Relaxed point defects in ZrTa5C6 (C2/m)

Each is one defect in a periodic cell, named by the atoms that it adds and removes. Nearby atoms may have rearranged, and its site needn't be the most stable one. Unless it was free, the lattice is the bulk crystal's, which may come from another functional.

Ne in place of one C atom (C35NeTa30Zr6), relaxed in r2SCAN:
72
Lattice="3.6807 0 -10.3844 10.1026 -4.7716 -5.1842 -20.2051 0 10.3685" pbc="T T T"
Zr 6.441 -4.757 -10.402
Ta 9.189 -3.186 -10.409
C 1.844 -3.113 -9.092
C 7.372 -3.145 -9.056
C 4.626 -1.612 -9.065
C 1.797 -0.029 -9.099
Ta 2.649 -4.534 -7.926
Ta 8.285 -4.743 -7.78
Ta 5.482 -3.207 -7.771
Ta 2.827 -1.572 -7.779
Ta -0.012 -0.035 -7.751
Ta -0.023 -3.162 -7.743
C -1.844 -3.152 -6.512
C 3.663 -3.18 -6.513
C 0.906 -1.619 -6.501
C -1.796 -0.001 -6.503
Zr -0.918 -4.762 -5.2
Ta -3.656 -3.192 -5.236
Ta 1.863 -3.196 -5.225
Ta 4.557 -1.603 -5.194
Zr 4.676 -4.652 -5.081
Ta -6.444 -1.584 -5.124
Ta -0.94 -1.588 -5.148
C 0.03 -3.146 -3.865
C 5.533 -3.144 -3.854
C -2.683 -1.61 -3.901
C 2.766 -1.62 -3.861
C -5.537 -0.016 -3.857
C -0.017 0 -3.881
C -5.492 -3.13 -3.843
C -8.217 -1.609 -3.846
Ta -4.34 -1.577 -2.752
Ta -7.478 -3.386 -2.744
Ta 0.92 -4.756 -2.577
Ta -4.605 -4.744 -2.583
Ta -1.827 -3.202 -2.592
Ta 3.64 -3.194 -2.566
Ta -10.059 -1.573 -2.636
Ta 0.949 -1.577 -2.612
Ne -6.431 -1.587 -1.419
C -6.394 -4.718 -1.311
C -9.169 -3.139 -1.325
C -3.705 -3.132 -1.324
C 1.826 -3.141 -1.318
C -11.954 -1.623 -1.33
C -0.921 -1.616 -1.334
C -9.115 -0.025 -1.307
C -3.646 -0.009 -1.325
Ta 0.028 -3.178 -0.058
Zr -8.242 -4.756 -0.015
Ta -13.783 -1.589 0.036
Ta -2.765 -1.595 0.04
Ta -5.394 -3.36 0.157
Ta -8.447 -1.588 0.192
C -7.319 -3.144 1.309
C -10.12 -1.612 1.339
C -4.593 -1.622 1.311
C -12.886 0 1.299
C -7.375 -0.007 1.297
Ta -9.19 -3.196 2.614
Ta -11.888 -1.579 2.561
Ta -6.398 -1.58 2.567
C -13.785 -1.62 3.84
C -11.028 -3.147 3.863
C -8.28 -1.619 3.866
C -10.979 0 3.877
Ta -12.846 -3.161 5.107
Zr -12.846 -0.022 5.139
C -14.707 -0.034 6.518
Ta -16.548 -0.005 7.807
C -18.331 -0.011 9.065
Zr -20.183 -0.002 10.342
